Relaxed point defects in ScTiSb (P4/nmm)

Each is one defect in a periodic cell, named by the atoms that it adds and removes. Nearby atoms may have rearranged, and its site needn't be the most stable one. Unless it was free, the lattice is the bulk crystal's, which may come from another functional.

One Sc vacancy (Sb16Sc15Ti16, net moment 1 μB), relaxed in r2SCAN:
47
Lattice="4.0876 4.018 -7.6348 4.0876 4.0412 7.6472 8.1751 -8.0592 -0.0124" pbc="T T T"
Ti 9.206 -1.033 -7.632
Sb 11.271 -1.056 -5.604
Sb 7.156 -1.019 -5.618
Sb 3.107 3.054 -5.595
Sb 7.112 3.059 -5.598
Sc 9.181 -3.043 -5.013
Sc 5.112 0.973 -5.004
Sc 9.194 0.994 -5.008
Sc 7.149 -1.006 -2.659
Sc 11.223 -5.048 -2.643
Sc 11.224 -0.986 -2.644
Sc 7.169 3.016 -2.642
Sb 5.111 5.037 -2.055
Sb 9.199 -3.023 -2.047
Sb 5.113 1.014 -2.041
Sb 9.193 1.006 -2.034
Ti 9.2 -5.041 0.012
Ti 3.07 -2.991 -0.011
Ti 7.149 -3.02 -0.017
Ti 11.249 -3.019 -0.02
Ti 5.096 -1.023 0.012
Ti 9.199 -1.031 0.004
Ti 13.298 -1.032 0.014
Ti 3.081 1.03 -0.01
Ti 7.146 1.024 -0.013
Ti 11.246 1.012 -0.017
Ti 5.102 3.021 0.016
Ti 9.193 3.02 0.012
Ti 7.144 5.069 -0.001
Ti 9.197 7.028 0.025
Sb 7.155 -1.008 2.025
Sb 11.239 -1.011 2.03
Sb 3.037 2.99 2.044
Sb 7.15 3.027 2.033
Sc 9.195 -3.018 2.629
Sc 5.128 1.002 2.634
Sc 5.112 5.036 2.65
Sc 9.196 1.005 2.657
Sc 11.258 -4.999 4.994
Sc 7.154 -0.99 4.981
Sc 11.241 -0.992 4.993
Sc 7.158 3.041 4.991
Sb 9.194 -3.017 5.591
Sb 5.108 1.019 5.596
Sb 9.195 1.017 5.613
Sb 5.112 5.047 5.641
Ti 11.228 -2.998 7.624

One Ti vacancy (Sb16Sc16Ti15, net moment 0.3 μB), relaxed in r2SCAN:
47
Lattice="4.0876 4.018 -7.6348 4.0876 4.0412 7.6472 8.1751 -8.0592 -0.0124" pbc="T T T"
Sb 7.152 -1.03 -5.607
Sb 11.243 -1.018 -5.612
Sb 3.068 3.001 -5.595
Sb 7.153 3.012 -5.637
Sc 9.201 -3.043 -4.992
Sc 5.137 0.996 -4.956
Sc 9.182 0.992 -4.986
Sc 5.126 5.017 -4.996
Sc 11.241 -0.995 -2.66
Sc 7.14 3.003 -2.67
Sc 7.139 -0.993 -2.648
Sc 3.069 3.019 -2.626
Sb 13.291 -3.014 -2.051
Sb 9.199 -3.016 -2.044
Sb 5.091 1.002 -1.979
Sb 9.194 1.003 -2.028
Ti 9.192 -5.031 0.002
Ti 7.153 -3.014 -0.021
Ti 11.245 -2.957 -0.028
Ti 5.097 -1.037 0.01
Ti 9.192 -1.022 0.009
Ti 13.293 -1.025 0.01
Ti 7.161 1.03 0.001
Ti 11.24 1.011 -0.013
Ti 5.119 3.034 0.015
Ti 9.194 3.004 0.02
Ti 13.285 3.001 0.02
Ti 7.153 5.048 -0.008
Ti 11.236 5.019 -0.007
Ti 9.205 7.018 0.022
Sb 7.15 -1.01 2.029
Sb 11.24 -0.998 2.039
Sb 3.067 3.014 1.983
Sb 7.153 3.033 2.046
Sc 9.212 -3.035 2.65
Sc 5.094 1.003 2.642
Sc 13.258 -3.035 2.679
Sc 9.192 1.001 2.658
Sc 11.255 -5 4.955
Sc 7.151 -1.006 4.985
Sc 11.253 -1.005 4.994
Sc 7.151 3.036 5.008
Sb 9.199 -3.016 5.606
Sb 5.105 1.006 5.602
Sb 9.193 1.006 5.609
Sb 5.128 5.042 5.667
Ti 11.232 -3.002 7.634

One Sb vacancy (Sb15Sc16Ti16, net moment 2.4 μB), relaxed in r2SCAN:
47
Lattice="4.0876 4.018 -7.6348 4.0876 4.0412 7.6472 8.1751 -8.0592 -0.0124" pbc="T T T"
Sb 7.164 -1.031 -5.612
Sb 11.223 -1.04 -5.609
Sb 3.068 3.011 -5.592
Sb 7.172 3.038 -5.601
Sc 9.196 -3.058 -4.981
Sc 5.14 1.011 -4.986
Sc 9.197 0.989 -4.99
Sc 5.108 5.022 -4.899
Sc 7.128 -0.983 -2.653
Sc 11.283 -4.924 -2.621
Sc 11.264 -1.106 -2.626
Sc 7.119 3.133 -2.613
Sb 9.143 -3.031 -2.033
Sb 9.195 1.001 -2.039
Sb 5.113 1.07 -2.037
Ti 9.17 -5.077 0.011
Ti 3.085 -3.001 0
Ti 7.13 -3.012 0
Ti 11.166 -3.003 -0.018
Ti 13.29 -1.195 -0.036
Ti 1.05 -1.001 0.019
Ti 5.108 -0.994 -0.002
Ti 9.167 -1.012 0.013
Ti 11.247 0.971 -0.009
Ti 15.32 0.974 -0.008
Ti 3.084 1.072 -0.014
Ti 7.136 1.068 -0.012
Ti 9.223 2.991 0.011
Ti 13.281 2.989 0.003
Ti 5.113 3.149 -0.021
Ti 7.229 5.074 -0.007
Sb 11.231 -5.029 2.034
Sb 7.139 -0.993 2.03
Sb 11.233 -1.019 2.039
Sb 7.17 3.04 2.043
Sc 9.167 -3.045 2.659
Sc 5.111 1.038 2.657
Sc 9.198 0.997 2.656
Sc 5.109 5.028 2.655
Sc 7.183 -1.02 4.991
Sc 11.203 -1.023 4.993
Sc 3.038 2.945 5.023
Sc 7.181 3.066 4.996
Sb 9.194 -3.086 5.606
Sb 5.162 1.022 5.608
Sb 9.195 1.018 5.617
Sb 5.11 5.047 5.612
